Relaxed point defects in Zr3GaC (Cmcm)

Each is one defect in a periodic cell, named by the atoms that it adds and removes. Nearby atoms may have rearranged, and its site needn't be the most stable one. Unless it was free, the lattice is the bulk crystal's, which may come from another functional.

One interstitial Co atom (C14CoGa14Zr42), relaxed in PBEsol with the lattice free:
71
Lattice="0 -0.0202 8.9949 11.8631 5.7354 -0.0129 23.7261 22.9415 -0.0517" pbc="T T T"
C 8.47 5.658 -0.013
C 13.517 11.393 -0.026
C 16.925 11.485 0.001
C 22.01 17.183 -0.03
C 23.703 22.918 -0.043
Zr 6.772 4.209 0.399
Zr 15.215 9.944 0.386
Zr 11.815 9.954 0.414
Zr 20.313 15.73 0.371
Zr 16.925 15.833 0.375
Zr 25.4 21.466 0.359
Zr 33.898 27.16 0.375
Co 16.925 13.557 0.987
Ga 5.062 2.835 2.249
Zr 8.471 6.2 2.247
Zr 11.81 6.272 2.245
Ga 10.098 8.525 2.23
Ga 13.514 8.549 2.233
Zr 13.515 11.935 2.234
Zr 22.04 17.742 2.219
Zr 18.616 17.779 2.215
Ga 23.752 19.995 2.204
Zr 27.097 23.514 2.202
Ga 32.199 25.755 2.194
Ga 15.118 14.294 2.305
Ga 18.732 14.294 2.305
Zr 16.925 11.739 2.358
Zr 16.925 15.704 3.977
Zr 25.401 21.448 4.041
Zr 33.901 27.147 4.017
Zr 6.787 4.174 4.104
Zr 11.812 9.941 4.056
Zr 15.2 9.91 4.091
Zr 20.312 15.713 4.054
C 27.099 22.919 4.442
C 35.567 28.648 4.437
C 8.459 5.662 4.499
C 13.527 11.398 4.486
C 18.614 17.184 4.455
C 22.009 17.177 4.462
C 16.925 11.383 4.58
Zr 1.661 1.446 4.919
Zr 10.124 7.15 4.913
Zr 15.221 12.86 4.933
Zr 18.629 12.86 4.933
Zr 23.726 18.621 4.887
Zr 20.326 18.652 4.88
Zr 28.788 24.384 4.876
Zr 8.49 5.06 6.734
Ga 11.795 8.564 6.734
Zr 13.497 10.795 6.721
Ga 16.925 14.379 6.69
Ga 20.342 14.381 6.698
Zr 18.617 16.642 6.701
Zr 22.018 16.625 6.71
Ga 22.054 20.035 6.708
Ga 25.37 20.116 6.685
Zr 23.695 22.36 6.697
Zr 27.096 22.377 6.688
Ga 30.503 25.755 6.707
Ga 3.347 2.814 6.758
Zr 16.925 10.787 6.757
Zr 15.146 12.833 8.404
Zr 18.704 12.833 8.404
Zr 23.715 18.619 8.542
Zr 20.338 18.657 8.545
Zr 28.788 24.417 8.53
Zr 1.648 1.451 8.584
Zr 10.135 7.148 8.568
C 27.056 22.939 8.941
C 18.657 17.204 8.954
